Relaxed surfaces of Sr4Tc5O15 (R-3m)

Miller indices refer to the conventional cell with roughly a = 5.5 Å, c = 33.9 Å. A slab's termination, or an adsorbate's site, needn't be the most stable one. Unless it was free, the lattice is the bulk crystal's, which may come from another functional.

A (01-12) slab (90 O, 24 Sr and 30 Tc atoms), relaxed in r2SCAN:
144
Lattice="5.5365 0 0 0 23.4893 0 0 0 29.2413" pbc="T T F"
O 0.141 10.982 7.304
O 0.141 22.727 7.305
O 0.04 3.598 8.212
O 0.04 15.343 8.212
Sr 2.847 3.831 8.316
O 3.992 8.601 8.258
Tc 5.499 9.6 8.333
Sr 2.847 15.576 8.316
O 3.992 20.346 8.258
Tc 5.499 21.345 8.333
O 1.281 8.38 8.602
O 1.281 20.124 8.602
O 2.828 1.541 8.998
O 2.828 13.285 8.998
Sr 0.069 1.245 9.088
Tc 2.823 7.227 9.103
Sr 0.069 12.989 9.088
Tc 2.823 18.971 9.103
O 4.248 5.924 9.23
O 4.248 17.668 9.23
O 1.58 5.75 9.381
O 1.58 17.495 9.381
Tc 0.043 4.584 9.852
Tc 0.043 16.328 9.852
O 5.464 10.324 9.995
O 5.464 22.069 9.995
O 4.106 3.404 10.538
O 4.106 15.148 10.538
O 1.36 3.262 10.578
O 1.36 15.006 10.578
Tc 2.805 1.884 10.866
O 2.924 7.697 10.934
Tc 2.805 13.629 10.866
O 2.924 19.442 10.934
Sr 0.065 7.859 11.159
Sr 0.065 19.604 11.159
O 1.434 0.594 11.282
O 4.285 0.71 11.31
O 1.434 12.338 11.283
O 4.285 12.455 11.31
O 0.02 5.402 11.758
O 0.02 17.147 11.758
Sr 2.794 5.196 11.865
Tc 0.049 11.066 11.867
Sr 2.794 16.941 11.865
Tc 0.049 22.811 11.866
O 1.421 9.762 12.297
O 1.421 21.507 12.297
O 4.188 9.825 12.361
O 4.188 21.569 12.361
Sr 0.024 2.633 12.725
Sr 0.024 14.377 12.725
O 2.798 2.446 12.823
Tc 2.823 8.539 12.822
O 2.798 14.191 12.823
Tc 2.823 20.284 12.822
O 1.488 7.137 13.219
O 1.488 18.882 13.219
O 4.181 7.19 13.284
O 4.181 18.934 13.284
O 0.098 0.178 13.625
O 0.098 11.923 13.625
Tc 0.044 5.904 13.683
Sr 2.807 11.675 13.672
Tc 0.044 17.649 13.683
Sr 2.807 23.42 13.672
O 1.411 4.521 14.025
O 4.19 4.544 14.049
O 1.411 16.266 14.025
O 4.19 16.289 14.049
Tc 2.801 3.262 14.621
O 2.758 9.135 14.621
Tc 2.801 15.007 14.621
O 2.758 20.879 14.621
O 1.411 2.003 15.216
O 4.19 1.98 15.193
O 1.411 13.748 15.216
O 4.19 13.725 15.193
Tc 0.044 0.62 15.558
O 0.098 6.347 15.616
Sr 2.807 6.594 15.569
Tc 0.044 12.365 15.558
O 0.098 18.091 15.616
Sr 2.807 18.339 15.569
O 1.488 11.132 16.023
O 4.181 11.08 15.958
O 4.181 22.824 15.958
O 1.488 22.877 16.023
O 2.798 4.079 16.419
Tc 2.823 9.73 16.419
O 2.798 15.823 16.419
Tc 2.823 21.475 16.419
Sr 0.024 3.892 16.516
Sr 0.024 15.637 16.516
O 4.188 8.445 16.881
O 1.421 8.507 16.945
O 4.188 20.189 16.881
O 1.421 20.252 16.945
Sr 2.794 1.329 17.376
Tc 0.049 7.203 17.375
Sr 2.794 13.073 17.376
Tc 0.049 18.948 17.375
O 0.02 1.123 17.483
O 0.02 12.867 17.483
O 4.285 5.814 17.931
O 4.285 17.559 17.931
O 1.434 5.931 17.959
O 1.434 17.676 17.959
Sr 0.065 10.41 18.082
Sr 0.065 22.155 18.082
O 2.924 10.572 18.307
O 2.924 22.317 18.307
Tc 2.805 4.641 18.375
Tc 2.805 16.385 18.375
O 4.106 3.121 18.703
O 1.36 3.263 18.664
O 4.106 14.866 18.704
O 1.36 15.008 18.664
O 5.464 7.945 19.246
O 5.464 19.69 19.246
Tc 0.043 1.941 19.389
Tc 0.043 13.685 19.389
O 1.58 0.775 19.86
O 1.58 12.519 19.86
O 4.248 0.601 20.011
O 4.248 12.346 20.011
Tc 2.823 11.043 20.139
Tc 2.823 22.787 20.139
O 2.828 4.984 20.243
Sr 0.069 5.28 20.154
O 2.828 16.729 20.243
Sr 0.069 17.025 20.154
O 1.281 9.89 20.64
O 1.281 21.634 20.639
Sr 2.847 2.694 20.925
Tc 5.499 8.669 20.909
Sr 2.847 14.438 20.925
Tc 5.499 20.414 20.909
O 0.04 2.926 21.029
O 3.992 9.668 20.984
O 0.04 14.671 21.029
O 3.992 21.413 20.984
O 0.141 7.287 21.937
O 0.141 19.032 21.937

A (01-12) slab (90 O, 24 Sr and 30 Tc atoms, net moment 3.1 μB), relaxed in r2SCAN:
144
Lattice="5.5365 0 0 0 23.4893 0 0 0 30.1921" pbc="T T F"
O 1.566 12.39 8.008
O 3.971 12.39 8.008
Tc 0 13.172 8.112
O 2.768 4.801 8.7
O 2.768 16.707 8.693
Sr 0 5.068 8.821
Tc 2.768 10.942 8.76
Sr 0 17.025 8.806
O 1.376 21.295 9.029
O 4.16 21.295 9.029
O 1.394 9.693 9.084
O 4.142 9.693 9.084
O 0 14.549 9.365
O 0 2.756 9.528
Tc 0 8.507 9.577
Tc 0 20.462 9.594
Sr 2.768 2.497 9.718
Sr 2.768 14.368 9.723
O 1.326 7.06 9.773
O 4.211 7.06 9.773
O 1.288 18.861 9.937
O 4.248 18.861 9.937
Tc 2.768 5.836 10.316
Tc 2.768 17.636 10.349
O 2.768 11.782 10.415
O 2.768 0.05 10.631
O 1.377 4.586 11.045
O 4.16 4.586 11.045
O 1.377 16.333 10.992
O 4.159 16.333 10.992
Sr 2.768 20.961 11.313
Tc 0 3.177 11.39
O 0 8.879 11.439
Tc 0 14.969 11.433
O 0 20.774 11.427
Sr 2.768 9.151 11.471
O 1.424 13.712 11.831
O 4.112 13.712 11.831
O 1.436 1.957 11.899
O 4.101 1.957 11.899
O 2.768 6.688 12.213
Tc 2.768 0.565 12.324
Sr 0 6.472 12.32
Tc 2.768 12.337 12.314
Sr 0 18.287 12.298
O 2.768 18.415 12.254
O 1.381 11.056 12.737
O 4.155 11.056 12.737
O 1.399 22.844 12.841
O 4.137 22.844 12.841
Sr 2.768 3.909 13.235
O 0 3.775 13.313
Tc 0 9.814 13.272
O 0 15.536 13.29
Sr 2.768 15.664 13.259
Tc 0 21.576 13.334
O 1.348 8.464 13.722
O 4.189 8.464 13.722
O 1.341 20.217 13.702
O 4.196 20.217 13.702
O 2.768 1.396 14.139
Tc 2.768 7.218 14.134
Sr 0 12.955 14.125
O 2.768 13.143 14.109
Tc 2.768 18.984 14.143
Sr 0 1.244 14.169
O 1.393 5.846 14.529
O 4.144 5.846 14.529
O 1.393 17.598 14.549
O 4.143 17.598 14.549
Tc 0 4.567 15.096
O 0 10.453 15.065
Tc 0 16.312 15.096
O 0 22.171 15.127
O 1.393 15.026 15.643
O 4.143 15.026 15.643
O 1.393 3.289 15.663
O 4.144 3.289 15.663
Sr 0 7.89 16.023
Tc 2.768 13.64 16.049
Tc 2.768 1.917 16.059
O 2.768 7.739 16.053
O 2.768 19.481 16.083
Sr 0 19.669 16.067
O 1.348 0.671 16.47
O 4.189 0.671 16.47
O 1.341 12.407 16.49
O 4.196 12.407 16.49
O 0 5.36 16.879
Tc 0 11.048 16.858
Sr 2.768 16.96 16.933
O 0 17.088 16.902
Tc 0 22.81 16.92
Sr 2.768 5.226 16.957
O 1.399 9.78 17.351
O 4.137 9.78 17.351
O 1.381 21.568 17.455
O 4.155 21.568 17.455
Sr 0 2.662 17.872
Tc 2.768 8.57 17.868
O 2.768 14.209 17.938
Sr 0 14.337 17.894
Tc 2.768 20.287 17.878
O 2.768 2.446 17.979
O 1.436 7.178 18.293
O 4.101 7.178 18.293
O 1.424 18.912 18.361
O 4.112 18.912 18.361
Sr 2.768 23.473 18.721
O 0 0.256 18.753
Tc 0 5.958 18.802
O 0 11.85 18.765
Tc 0 17.655 18.759
Sr 2.768 11.663 18.879
O 1.377 4.549 19.147
O 4.16 4.549 19.147
O 1.377 16.29 19.2
O 4.159 16.29 19.2
O 2.768 9.084 19.561
Tc 2.768 14.988 19.843
O 2.768 20.842 19.777
Tc 2.768 3.299 19.877
O 1.288 13.763 20.255
O 4.248 13.763 20.255
O 1.326 2.074 20.419
O 4.211 2.074 20.419
Sr 2.768 6.638 20.474
Sr 2.768 18.256 20.469
Tc 0 0.628 20.615
Tc 0 12.162 20.598
O 0 6.378 20.664
O 0 18.075 20.827
O 1.394 22.931 21.108
O 4.142 22.931 21.108
O 1.376 11.329 21.163
O 4.16 11.329 21.163
Sr 0 4.067 21.372
Sr 0 15.599 21.387
Tc 2.768 21.682 21.432
O 2.768 4.333 21.493
O 2.768 15.917 21.499
Tc 0 19.452 22.081
O 1.566 20.234 22.184
O 3.971 20.234 22.184

A (01-15) slab (90 O, 24 Sr and 30 Tc atoms), relaxed in r2SCAN with the first 48 atoms held:
144
Lattice="5.5365 0 0 0 27.6825 0 0 0 25.2797" pbc="T T F"
O 1.346 1.377 11.623
O 4.19 1.377 11.623
Tc 2.768 5.495 11.625
Tc 0 8.249 11.615
O 1.38 9.678 11.65
O 4.157 9.678 11.65
O 1.422 15.219 11.623
O 4.114 15.219 11.623
Tc 0 19.336 11.625
Tc 2.768 22.09 11.615
O 1.389 23.52 11.65
O 4.148 23.52 11.65
Tc 2.768 0.056 11.694
Tc 0 2.81 11.684
O 1.384 4.152 11.654
O 4.152 4.152 11.654
O 1.422 6.928 11.686
O 4.114 6.928 11.686
Tc 2.768 11.073 11.654
O 1.38 12.468 11.659
O 4.157 12.468 11.659
Tc 0 13.897 11.694
Tc 2.768 16.652 11.684
O 1.384 17.994 11.654
O 4.152 17.994 11.654
O 1.346 20.769 11.686
O 4.19 20.769 11.686
Tc 0 24.914 11.654
O 1.389 26.309 11.659
O 4.148 26.309 11.659
O 0 2.768 13.612
Sr 0 5.462 13.559
O 2.768 5.581 13.59
O 0 8.299 13.601
Sr 2.768 8.296 13.605
Sr 0 11.082 13.618
O 2.768 11.079 13.622
O 0 13.796 13.634
O 2.768 16.61 13.612
Sr 2.768 19.303 13.559
O 0 19.423 13.59
Sr 0 22.137 13.605
O 2.768 22.14 13.601
O 0 24.92 13.622
Sr 2.768 24.923 13.618
O 2.768 27.638 13.634
Sr 0 0.075 13.665
Sr 2.768 13.916 13.665
O 1.398 6.924 7.644
O 4.138 6.924 7.644
O 1.37 20.766 7.644
O 4.167 20.766 7.644
O 1.386 1.412 7.717
O 4.151 1.412 7.717
O 1.397 4.143 7.663
O 4.139 4.143 7.663
O 1.386 9.668 7.694
O 4.15 9.668 7.694
Tc 2.768 11.052 7.75
O 1.383 12.463 7.701
O 4.154 12.463 7.701
O 1.383 15.254 7.717
O 4.154 15.254 7.717
O 1.371 17.984 7.663
O 4.166 17.984 7.663
O 1.382 23.509 7.694
O 4.155 23.509 7.694
Tc 0 24.893 7.75
O 1.385 26.304 7.701
O 4.151 26.304 7.701
Tc 2.768 0.034 7.765
Tc 0 2.853 7.795
Tc 2.768 5.526 7.791
Tc 0 8.219 7.763
Tc 0 13.875 7.765
Tc 2.768 16.694 7.795
Tc 0 19.367 7.791
Tc 2.768 22.06 7.763
Sr 0 0.027 9.604
Sr 2.768 8.215 9.62
O 0 8.407 9.636
Sr 0 11.065 9.58
O 2.768 11.08 9.642
Sr 2.768 13.868 9.604
Sr 0 22.056 9.62
O 2.768 22.249 9.636
O 0 24.921 9.642
Sr 2.768 24.907 9.58
O 0 2.669 9.668
Sr 2.768 2.838 9.697
O 2.768 5.54 9.653
O 0 13.829 9.659
O 2.768 16.51 9.668
Sr 0 16.679 9.697
O 0 19.381 9.653
O 2.768 27.671 9.659
O 1.39 1.381 15.574
O 4.146 1.381 15.574
Tc 0 2.742 15.573
O 1.342 4.174 15.565
O 4.195 4.174 15.565
Tc 2.768 5.489 15.577
O 1.393 6.912 15.617
O 4.143 6.912 15.617
Tc 0 8.3 15.632
O 1.384 9.693 15.578
O 4.152 9.693 15.578
O 1.33 12.435 15.555
O 4.206 12.435 15.555
O 1.378 15.222 15.574
O 4.159 15.222 15.574
Tc 2.768 16.584 15.573
O 1.426 18.016 15.565
O 4.11 18.016 15.565
Tc 0 19.331 15.577
O 1.375 20.753 15.617
O 4.161 20.753 15.617
Tc 2.768 22.141 15.632
O 1.384 23.534 15.578
O 4.152 23.534 15.578
O 1.438 26.276 15.555
O 4.099 26.276 15.555
Tc 2.768 0.041 15.654
Tc 2.768 11.108 15.674
Tc 0 13.882 15.654
Tc 0 24.949 15.674
Sr 2.768 2.762 17.28
Sr 0 16.603 17.28
O 2.768 -0.002 17.441
Sr 0 5.512 17.354
Sr 2.768 8.297 17.373
Sr 0 11.127 17.392
O 0 13.84 17.441
Sr 2.768 19.353 17.354
Sr 0 22.138 17.373
Sr 2.768 24.968 17.392
O 0 2.946 17.467
O 2.768 16.787 17.467
O 2.768 5.46 17.562
O 0 8.315 17.604
O 2.768 10.856 17.574
O 0 19.301 17.562
O 2.768 22.157 17.604
O 0 24.697 17.574

A (0001) slab (30 O, 8 Sr and 10 Tc atoms, net moment 0.1 μB), relaxed in r2SCAN with the first 29 atoms held:
48
Lattice="5.5365 0 0 -2.7683 4.7948 0 0 0 36.9128" pbc="T T F"
Tc 2.768 1.598 12.101
Sr 0 0 13.288
O 2.768 0.005 13.288
O 1.389 2.395 13.288
O 4.148 2.395 13.288
Tc 0 3.197 14.429
O 0 1.593 15.571
Sr 2.768 1.598 15.571
O -1.389 3.998 15.571
O 1.389 3.998 15.571
Tc 0 0 16.758
O 1.422 0.821 17.796
O 4.114 0.821 17.796
O 2.768 3.153 17.796
Sr 0 3.197 17.912
Tc 2.768 1.598 19.001
O 2.768 0 20.08
O -1.384 2.397 20.08
O 1.384 2.397 20.08
Tc 0 3.197 21.159
Sr 2.768 1.598 22.248
O 0 1.642 22.364
O -1.346 3.974 22.364
O 1.346 3.974 22.364
Tc 0 0 23.402
O 1.38 0.797 24.589
O 4.157 0.797 24.589
Sr 0 3.197 24.589
O 2.768 3.202 24.589
Tc 0 3.197 8.104
O 0 1.507 8.562
O -1.463 4.041 8.562
O 1.463 4.041 8.562
Tc 0 0 9.832
O 1.352 0.781 11.024
O 4.184 0.781 11.024
O 2.768 3.233 11.024
Sr 0 3.197 11.181
Tc 2.768 1.598 25.707
O 2.768 0.002 26.89
O 1.386 2.397 26.89
O 4.151 2.397 26.89
Sr 0 0 26.955
Tc 0 3.197 28.159
Sr 2.768 1.598 29.036
O 0 1.636 29.053
O -1.351 3.977 29.053
O 1.351 3.977 29.053

A (10-14) slab (90 O, 24 Sr and 30 Tc atoms), relaxed in r2SCAN:
144
Lattice="5.5365 0 0 0 25.9685 0 0 0 27.9199" pbc="T T F"
O 5.036 8.23 7.58
O 5.036 21.214 7.58
O 1.779 9.48 7.99
O 1.779 22.464 7.99
Sr 2.955 7.133 8.207
Sr 2.955 20.117 8.207
O 2.694 2.477 8.518
O 2.694 15.461 8.518
Tc 2.858 0.655 8.634
Tc 2.858 13.639 8.634
O 4.164 4.893 8.693
O 1.419 4.989 8.662
O 4.164 17.877 8.692
O 1.419 17.973 8.662
O 4.548 0.254 8.913
Sr 5.531 2.802 8.901
Tc 0.328 9.045 8.88
O 4.548 13.239 8.913
Sr 5.531 15.787 8.9
Tc 0.328 22.029 8.88
O 1.428 12.922 9.314
O 1.428 25.906 9.314
Tc 2.744 4.245 9.693
O 5.449 10.555 9.743
Tc 2.744 17.229 9.693
O 5.449 23.539 9.743
O 1.307 7.951 10.034
O 1.307 20.936 10.034
O 4.209 8.068 10.114
O 4.209 21.052 10.114
Tc 5.506 12.394 10.624
Tc 5.506 25.378 10.624
Sr 5.519 5.912 10.666
Sr 5.519 18.896 10.666
O 1.333 3.45 10.909
O 4.075 3.36 10.946
O 2.797 5.809 10.852
O 4.075 16.344 10.946
O 1.333 16.434 10.909
O 2.796 18.793 10.852
O 0.012 1.175 11.364
Tc 2.809 7.724 11.433
O 0.012 14.159 11.364
Tc 2.809 20.709 11.433
O 3.993 11.914 11.689
O 3.993 24.898 11.69
Sr 2.728 1.21 11.772
Sr 2.728 14.195 11.772
O 1.224 11.767 11.887
O 1.224 24.752 11.887
O 2.73 9.505 12.135
O 2.73 22.489 12.136
Tc 5.504 2.896 12.278
Sr 5.476 9.528 12.307
Tc 5.504 15.88 12.278
Sr 5.476 22.512 12.307
O 1.349 7.223 12.748
O 1.349 20.207 12.748
O 4.127 7.246 12.78
O 4.127 20.231 12.78
O 5.489 4.773 12.953
Tc 2.713 11.245 13.015
O 5.489 17.757 12.953
Tc 2.713 24.229 13.015
Sr 2.743 4.704 13.15
Sr 2.743 17.688 13.15
O 1.432 2.527 13.558
O 4.12 2.453 13.635
O 4.12 15.437 13.635
O 1.432 15.512 13.558
O 2.704 0 13.96
Tc 5.529 6.492 13.96
O 2.704 12.984 13.96
Tc 5.529 19.476 13.96
O 4.12 10.531 14.284
O 4.12 23.516 14.285
O 1.432 10.457 14.362
O 1.432 23.441 14.362
Sr 2.743 8.28 14.769
Sr 2.743 21.264 14.769
Tc 2.713 1.739 14.905
Tc 2.713 14.724 14.905
O 5.489 8.212 14.967
O 5.489 21.196 14.967
O 4.127 5.738 15.14
O 4.127 18.722 15.14
O 1.349 5.761 15.172
O 1.349 18.746 15.172
Sr 5.476 3.457 15.613
Tc 5.504 10.089 15.642
Sr 5.476 16.441 15.612
Tc 5.504 23.073 15.642
O 2.73 3.479 15.785
O 2.73 16.463 15.784
O 1.224 1.217 16.033
O 1.224 14.201 16.033
Sr 2.728 11.774 16.148
Sr 2.728 24.758 16.148
O 3.993 1.07 16.231
O 3.993 14.054 16.23
Tc 2.809 5.26 16.487
Tc 2.809 18.244 16.487
O 0.012 11.809 16.556
O 0.012 24.794 16.556
O 1.333 9.535 17.011
O 4.075 9.624 16.974
O 1.333 22.519 17.011
O 4.075 22.608 16.974
O 2.797 7.175 17.068
O 2.796 20.16 17.068
Tc 5.506 0.591 17.296
Sr 5.519 7.072 17.254
Tc 5.506 13.575 17.296
Sr 5.519 20.057 17.254
O 4.209 4.917 17.806
O 4.209 17.901 17.806
O 1.307 5.033 17.886
O 1.307 18.017 17.886
O 5.449 2.43 18.177
Tc 2.744 8.739 18.227
O 5.449 15.414 18.177
Tc 2.744 21.723 18.227
O 1.428 0.062 18.606
O 1.428 13.046 18.606
Tc 0.328 3.939 19.04
Sr 5.531 10.182 19.019
O 4.548 12.73 19.007
Tc 0.328 16.923 19.04
Sr 5.531 23.166 19.02
O 4.548 25.714 19.007
O 4.164 8.092 19.227
O 4.164 21.076 19.227
O 1.419 7.995 19.258
Tc 2.858 12.329 19.286
O 1.419 20.98 19.258
Tc 2.858 25.313 19.286
O 2.694 10.507 19.402
O 2.694 23.492 19.402
Sr 2.955 5.851 19.713
Sr 2.955 18.835 19.713
O 1.779 3.505 19.93
O 1.779 16.489 19.93
O 5.036 4.755 20.34
O 5.036 17.739 20.34
